Relaxed surfaces of La3IrO7 (Cmcm)

Miller indices refer to the conventional cell with roughly a = 11.2 Å, b = 7.4 Å, c = 7.6 Å. A slab's termination, or an adsorbate's site, needn't be the most stable one. Unless it was free, the lattice is the bulk crystal's, which may come from another functional.

A (101) slab with O2H added as an adsorbate (1 H, 12 Ir, 36 La and 86 O atoms, net moment 2.9 μB), relaxed in r2SCAN with the first 42 atoms held:
135
Lattice="14.8969 0 0 -7.4481 13.5905 0 0 0 25.0972" pbc="T T F"
O 0.424 3.758 6.77
O 7.854 3.766 6.783
O 4.881 8.32 7.161
O 13.449 1.638 7.252
O 5.969 1.664 7.265
O -2.203 8.434 7.367
O 7.617 11.628 7.437
O 3.49 4.78 7.53
O 10.945 4.757 7.532
O 9.882 8.014 7.539
O 2.079 8.202 7.5
O 0.141 11.568 7.545
O 1.336 1.292 7.73
O 8.736 1.282 7.721
La 1.44 5.629 7.971
La 8.903 5.618 7.989
Ir -0.004 2.583 8.125
Ir 7.414 2.596 8.134
La -0.089 9.305 8.128
La -5.286 12.525 8.109
La 2.106 12.609 8.081
La 3.814 2.589 8.174
La 11.366 2.593 8.155
Ir 3.571 9.189 8.19
Ir -3.824 9.25 8.231
La 7.24 9.44 8.188
La -2.387 6.235 8.381
La 5.07 6.176 8.405
La -1.381 13.087 8.424
La 6.096 13.058 8.422
O -2.735 10.836 8.638
O -1.446 3.883 8.707
O 5.986 3.896 8.723
O 5.102 10.591 8.679
O 11.362 0.215 8.848
O 7.215 7.052 8.797
O 3.907 0.26 8.873
O -0.218 6.964 8.919
O -5.349 10.296 9.021
O 2.336 10.365 9.099
O 1.265 3.593 9.273
O 8.67 3.603 9.306
O -0.676 1.509 9.747
O 6.758 1.508 9.735
O -3.031 8.28 9.745
O 4.46 8.335 9.793
O 2.575 6.16 10.056
O 9.736 6.255 10.227
O -6.267 12.928 10.16
O 1.369 13.013 10.242
O -0.334 9.511 10.425
O 3.969 2.686 10.494
O 11.42 2.677 10.501
O 7.161 9.458 10.514
O -2.415 5.807 10.793
O 5.247 5.968 10.823
O -1.43 12.662 10.773
O 5.993 12.779 10.849
La -1.335 3.592 11.104
La 6.118 3.555 11.132
La 5.047 10.355 11.123
La -2.4 10.361 11.159
Ir -0.037 0.426 11.309
Ir 7.43 0.413 11.306
La 11.064 0.402 11.313
Ir -3.748 7.218 11.284
Ir 3.715 7.221 11.256
La 7.493 7.179 11.259
La 3.884 0.428 11.357
La 9.764 4.035 11.446
La -0.114 7.239 11.355
La 2.395 4.102 11.461
La 1.279 10.849 11.489
La 8.751 10.845 11.52
O 1.348 1.675 11.747
O 2.16 8.434 11.697
O 8.843 1.746 11.824
O 9.845 8.614 11.811
O 0.29 4.963 12.083
O 3.425 11.716 12.099
O -4.012 11.77 12.12
O 7.714 4.912 12.2
O 6.023 1.393 12.348
O -2.302 8.163 12.318
O 13.582 1.51 12.434
O 4.82 8.321 12.48
O 3.086 6.079 12.81
O 10.4 6.129 12.777
O -6.839 12.915 12.849
O 0.687 12.891 12.856
O -1.203 10.797 13.252
O 6.157 10.84 13.311
O 5.026 4.026 13.373
O 7.615 7.506 13.643
O 10.981 0.538 13.736
O -2.021 4.274 13.734
O 3.506 0.632 13.786
O 0.205 7.354 13.844
O 10.416 3.439 13.902
O 2.307 3.68 13.901
O 1.418 10.48 13.881
O 8.825 10.536 13.927
La 2.436 8.154 14.102
La 1.295 1.344 14.204
La 8.803 1.299 14.178
La 9.805 8.121 14.229
Ir 11.217 5.179 14.272
Ir 3.756 5.079 14.413
La 12.654 1.96 14.504
La 0.279 4.963 14.45
La 7.288 5.166 14.505
La -4.003 11.831 14.475
Ir 0.013 11.807 14.465
La 3.558 11.799 14.452
Ir 7.379 11.825 14.505
La 5.272 1.885 14.613
La -1.476 8.798 14.621
La 5.919 8.763 14.617
O -1.26 13.16 14.843
O 7.309 2.847 14.897
O 5.141 6.417 14.885
O -2.764 6.656 14.935
O 6.082 13.142 14.873
O -3.542 9.669 15.004
O 9.502 5.856 15.089
O 3.88 9.627 15.119
O -0.192 2.754 15.193
O 2.404 5.996 15.367
O 1.451 12.732 15.354
O -6.07 12.789 15.362
O -0.483 10.681 15.827
O 4.19 3.899 15.946
O 6.938 10.688 15.865
O 5.386 4.302 16.722
H 5.047 5.114 17.126

A (101) slab with O2H added as an adsorbate (1 H, 12 Ir, 36 La and 86 O atoms, net moment 0.5 μB), relaxed in r2SCAN with the first 42 atoms held:
135
Lattice="14.8969 0 0 -7.4481 13.5905 0 0 0 25.0972" pbc="T T F"
O 0.424 3.758 6.77
O 7.854 3.766 6.783
O 4.881 8.32 7.161
O 13.449 1.638 7.252
O 5.969 1.664 7.265
O -2.203 8.434 7.367
O 7.617 11.628 7.437
O 3.49 4.78 7.53
O 10.945 4.757 7.532
O 9.882 8.014 7.539
O 2.079 8.202 7.5
O 0.141 11.568 7.545
O 1.336 1.292 7.73
O 8.736 1.282 7.721
La 1.44 5.629 7.971
La 8.903 5.618 7.989
Ir -0.004 2.583 8.125
Ir 7.414 2.596 8.134
La -0.089 9.305 8.128
La -5.286 12.525 8.109
La 2.106 12.609 8.081
La 3.814 2.589 8.174
La 11.366 2.593 8.155
Ir 3.571 9.189 8.19
Ir -3.824 9.25 8.231
La 7.24 9.44 8.188
La -2.387 6.235 8.381
La 5.07 6.176 8.405
La -1.381 13.087 8.424
La 6.096 13.058 8.422
O -2.735 10.836 8.638
O -1.446 3.883 8.707
O 5.986 3.896 8.723
O 5.102 10.591 8.679
O 11.362 0.215 8.848
O 7.215 7.052 8.797
O 3.907 0.26 8.873
O -0.218 6.964 8.919
O -5.349 10.296 9.021
O 2.336 10.365 9.099
O 1.265 3.593 9.273
O 8.67 3.603 9.306
O -0.664 1.484 9.744
O 6.756 1.504 9.735
O -3.041 8.285 9.747
O 4.442 8.325 9.804
O 2.655 6.14 10.045
O 9.727 6.252 10.22
O 1.326 12.998 10.209
O -6.077 13.046 10.296
O -0.345 9.512 10.413
O 3.942 2.685 10.484
O 11.411 2.708 10.475
O 7.165 9.459 10.518
O -2.414 5.833 10.789
O 5.247 6.005 10.838
O -1.434 12.663 10.774
O 6.148 12.667 10.794
La -1.325 3.561 11.12
La 5.056 10.389 11.119
La 6.084 3.545 11.157
La -2.42 10.369 11.178
La 3.853 0.373 11.312
Ir 7.431 0.416 11.301
La 11.069 0.435 11.335
Ir -3.767 7.223 11.284
Ir 3.704 7.222 11.256
La 7.543 7.195 11.254
Ir -0.037 0.454 11.356
La 9.772 4.036 11.441
La -0.197 7.252 11.364
La 2.379 4.069 11.509
La 1.263 10.855 11.483
La 8.725 10.907 11.566
O 2.152 8.403 11.67
O 8.878 1.733 11.804
O 9.797 8.607 11.806
O 1.103 1.857 11.901
O 0.279 5.003 12.071
O 3.427 11.748 12.077
O 7.712 4.9 12.208
O -4.011 11.722 12.196
O 13.34 1.396 12.313
O -2.356 8.168 12.342
O 6.132 1.403 12.378
O 4.74 8.329 12.482
O 3.108 6.117 12.795
O 10.392 6.153 12.791
O 0.678 12.897 12.838
O -6.869 12.987 12.932
O -1.101 10.705 13.184
O 4.927 3.978 13.298
O 6.113 10.82 13.293
O 3.476 0.713 13.505
O -2.109 4.211 13.586
O 7.591 7.51 13.647
O 10.891 0.566 13.767
O 0.163 7.386 13.822
O 10.268 3.5 13.95
O 2.268 3.764 13.931
O 1.474 10.512 13.865
O 8.766 10.558 13.949
La 2.395 8.166 14.111
La 8.706 1.33 14.172
La 9.775 8.196 14.219
Ir 11.176 5.182 14.287
La 0.179 4.995 14.426
Ir 0.003 11.781 14.435
La 1.454 1.371 14.484
La 12.639 1.922 14.463
Ir 3.747 5.034 14.473
La 7.36 5.14 14.492
La 3.529 11.82 14.453
Ir 7.306 11.83 14.52
La -1.519 8.803 14.645
La 5.897 8.786 14.623
La -4.013 11.965 14.583
La 5.139 1.889 14.711
O 5.113 6.327 14.825
O -1.36 13.036 14.759
O 5.958 13.106 14.874
O 7.24 2.877 15.009
O -2.677 6.565 14.961
O -3.562 9.748 14.991
O -0.235 2.775 15.143
O 9.519 5.94 15.137
O 3.864 9.618 15.117
O 2.357 6.026 15.322
O 1.378 12.76 15.348
O -6.206 12.737 15.44
O 4.218 3.944 15.846
O -0.447 10.625 15.794
O 6.846 10.666 15.855
O 3.399 0.778 16.077
H 3.257 0.786 17.027

A (101) slab with O2H added as an adsorbate (1 H, 12 Ir, 36 La and 86 O atoms, net moment 2.8 μB), relaxed in r2SCAN with the first 42 atoms held:
135
Lattice="14.8969 0 0 -7.4481 13.5905 0 0 0 25.0972" pbc="T T F"
O 0.424 3.758 6.77
O 7.854 3.766 6.783
O 4.881 8.32 7.161
O 13.449 1.638 7.252
O 5.969 1.664 7.265
O -2.203 8.434 7.367
O 7.617 11.628 7.437
O 3.49 4.78 7.53
O 10.945 4.757 7.532
O 9.882 8.014 7.539
O 2.079 8.202 7.5
O 0.141 11.568 7.545
O 1.336 1.292 7.73
O 8.736 1.282 7.721
La 1.44 5.629 7.971
La 8.903 5.618 7.989
Ir -0.004 2.583 8.125
Ir 7.414 2.596 8.134
La -0.089 9.305 8.128
La -5.286 12.525 8.109
La 2.106 12.609 8.081
La 3.814 2.589 8.174
La 11.366 2.593 8.155
Ir 3.571 9.189 8.19
Ir -3.824 9.25 8.231
La 7.24 9.44 8.188
La -2.387 6.235 8.381
La 5.07 6.176 8.405
La -1.381 13.087 8.424
La 6.096 13.058 8.422
O -2.735 10.836 8.638
O -1.446 3.883 8.707
O 5.986 3.896 8.723
O 5.102 10.591 8.679
O 11.362 0.215 8.848
O 7.215 7.052 8.797
O 3.907 0.26 8.873
O -0.218 6.964 8.919
O -5.349 10.296 9.021
O 2.336 10.365 9.099
O 1.265 3.593 9.273
O 8.67 3.603 9.306
O -0.676 1.505 9.746
O 6.758 1.51 9.737
O -3.037 8.286 9.747
O 4.467 8.332 9.798
O 2.595 6.161 10.045
O 9.742 6.245 10.227
O -6.255 12.93 10.165
O 1.367 13.013 10.242
O -0.34 9.515 10.426
O 3.969 2.685 10.495
O 11.417 2.675 10.501
O 7.16 9.453 10.515
O -2.401 5.824 10.786
O 5.253 5.965 10.826
O -1.434 12.664 10.774
O 5.998 12.76 10.843
La -1.335 3.588 11.112
La 6.115 3.554 11.135
La 5.048 10.347 11.128
La -2.403 10.37 11.16
Ir -0.039 0.421 11.308
Ir 7.426 0.415 11.308
La 11.068 0.397 11.311
Ir -3.745 7.217 11.284
Ir 3.72 7.216 11.254
La 7.496 7.179 11.258
La 3.876 0.432 11.363
La 9.77 4.027 11.446
La -0.131 7.243 11.35
La 2.389 4.099 11.459
La 1.282 10.849 11.483
La 8.745 10.847 11.52
O 2.167 8.433 11.688
O 1.343 1.677 11.756
O 8.842 1.749 11.827
O 9.828 8.601 11.81
O 0.29 4.975 12.07
O 3.426 11.709 12.101
O -4.017 11.77 12.126
O 7.725 4.908 12.204
O -2.317 8.17 12.326
O 6.021 1.395 12.353
O 13.568 1.491 12.425
O 4.82 8.296 12.498
O 3.079 6.079 12.801
O 10.427 6.122 12.781
O 0.681 12.881 12.849
O -6.842 12.911 12.852
O -1.227 10.805 13.264
O 6.162 10.819 13.309
O 5.006 4.026 13.372
O -2.058 4.235 13.612
O 10.966 0.537 13.728
O 7.607 7.492 13.653
O 3.498 0.636 13.799
O 0.188 7.364 13.824
O 2.277 3.68 13.892
O 1.4 10.471 13.877
O 8.829 10.533 13.928
O 10.365 3.443 13.972
La 2.42 8.152 14.091
La 1.282 1.345 14.206
La 8.782 1.283 14.18
La 9.801 8.13 14.222
Ir 11.203 5.166 14.292
La 0.22 4.969 14.428
Ir 3.717 5.058 14.416
La 12.636 1.965 14.489
La 7.339 5.151 14.499
La -4.008 11.831 14.479
Ir 0.006 11.808 14.465
La 3.557 11.797 14.453
Ir 7.374 11.818 14.503
La 5.258 1.91 14.63
La -1.479 8.802 14.63
La 5.915 8.755 14.638
O -1.243 13.18 14.846
O 7.302 2.849 14.904
O -2.705 6.597 14.948
O 6.067 13.125 14.866
O 5.145 6.355 14.992
O -3.547 9.661 15.011
O 9.52 5.884 15.125
O 3.876 9.62 15.105
O -0.222 2.765 15.179
O 2.36 5.995 15.333
O 1.455 12.721 15.349
O -6.082 12.786 15.363
O -0.494 10.688 15.832
O 6.936 10.674 15.86
O 4.161 3.91 15.961
H 5.204 5.406 16.433
O 5.25 4.465 16.77

A (101) slab (12 Ir, 36 La and 84 O atoms), relaxed in r2SCAN with the first 42 atoms held:
132
Lattice="14.8969 0 0 -7.4481 13.5905 0 0 0 25.0972" pbc="T T F"
O 0.424 3.758 6.77
O 7.854 3.766 6.783
O 4.881 8.32 7.161
O 13.449 1.638 7.252
O 5.969 1.664 7.265
O -2.203 8.434 7.367
O 7.617 11.628 7.437
O 3.49 4.78 7.53
O 10.945 4.757 7.532
O 9.882 8.014 7.539
O 2.079 8.202 7.5
O 0.141 11.568 7.545
O 1.336 1.292 7.73
O 8.736 1.282 7.721
La 1.44 5.629 7.971
La 8.903 5.618 7.989
Ir -0.004 2.583 8.125
Ir 7.414 2.596 8.134
La -0.089 9.305 8.128
La -5.286 12.525 8.109
La 2.106 12.609 8.081
La 3.814 2.589 8.174
La 11.366 2.593 8.155
Ir 3.571 9.189 8.19
Ir -3.824 9.25 8.231
La 7.24 9.44 8.188
La -2.387 6.235 8.381
La 5.07 6.176 8.405
La -1.381 13.087 8.424
La 6.096 13.058 8.422
O -2.735 10.836 8.638
O -1.446 3.883 8.707
O 5.986 3.896 8.723
O 5.102 10.591 8.679
O 11.362 0.215 8.848
O 7.215 7.052 8.797
O 3.907 0.26 8.873
O -0.218 6.964 8.919
O -5.349 10.296 9.021
O 2.336 10.365 9.099
O 1.265 3.593 9.273
O 8.67 3.603 9.306
O 6.761 1.509 9.734
O -0.63 1.503 9.757
O -3.042 8.279 9.751
O 4.495 8.349 9.762
O 2.662 6.22 9.949
O 9.731 6.241 10.221
O -6.072 12.967 10.222
O 1.342 13.01 10.223
O -0.346 9.502 10.426
O 3.956 2.7 10.505
O 11.432 2.678 10.489
O 7.15 9.435 10.531
O -2.401 5.821 10.8
O 5.195 5.994 10.841
O -1.421 12.657 10.772
O 6.01 12.692 10.776
La 6.097 3.521 11.138
La -1.307 3.554 11.108
La -2.402 10.378 11.15
La 5.06 10.411 11.117
Ir 3.651 7.286 11.194
Ir -0.02 0.427 11.316
La 3.653 0.425 11.318
Ir 7.422 0.406 11.311
La 11.197 0.404 11.336
Ir -3.767 7.211 11.284
La 7.504 7.165 11.256
La 9.767 4.009 11.429
La -0.188 7.234 11.371
La 2.389 4.103 11.503
La 1.249 10.889 11.481
La 8.742 10.86 11.495
O 2.153 8.5 11.613
O 8.847 1.727 11.838
O 9.795 8.581 11.808
O 1.388 1.751 11.851
O 0.284 4.952 12.105
O -4.018 11.742 12.141
O 3.405 11.723 12.1
O 7.7 4.879 12.191
O -2.333 8.166 12.327
O 6.046 1.391 12.378
O 13.453 1.492 12.402
O 4.704 8.311 12.49
O 2.935 6.201 12.586
O 10.374 6.117 12.777
O -6.858 12.898 12.84
O 0.646 12.903 12.895
O -1.2 10.754 13.251
O 6.081 10.859 13.363
O 5.08 3.962 13.536
O 7.538 7.466 13.667
O 10.982 0.497 13.796
O 3.479 0.605 13.784
O -2.028 4.273 13.753
O 0.192 7.349 13.841
O 10.387 3.445 13.87
O 1.431 10.479 13.876
O 8.772 10.496 13.91
O 2.409 3.69 14.002
La 2.43 8.1 14.075
La 1.283 1.32 14.215
La 8.83 1.305 14.184
La 9.773 8.121 14.219
Ir 11.223 5.18 14.261
La 12.663 1.951 14.501
La 0.29 4.964 14.475
La 7.36 5.095 14.491
La -3.954 11.82 14.474
Ir -0.009 11.777 14.472
La 3.499 11.756 14.451
Ir 7.397 11.836 14.504
La 5.303 1.781 14.572
La -1.499 8.775 14.638
Ir 3.822 4.924 14.664
La 5.938 8.827 14.652
O -2.757 6.644 14.94
O -1.372 13.048 14.856
O 6.184 13.217 14.892
O -3.567 9.64 15.01
O 7.31 2.8 15.054
O 9.519 5.866 15.095
O 5.173 6.15 15.137
O 3.874 9.559 15.126
O -0.179 2.782 15.188
O 2.425 5.954 15.405
O -6.025 12.745 15.355
O 1.398 12.726 15.371
O -0.468 10.628 15.831
O 6.919 10.71 15.871
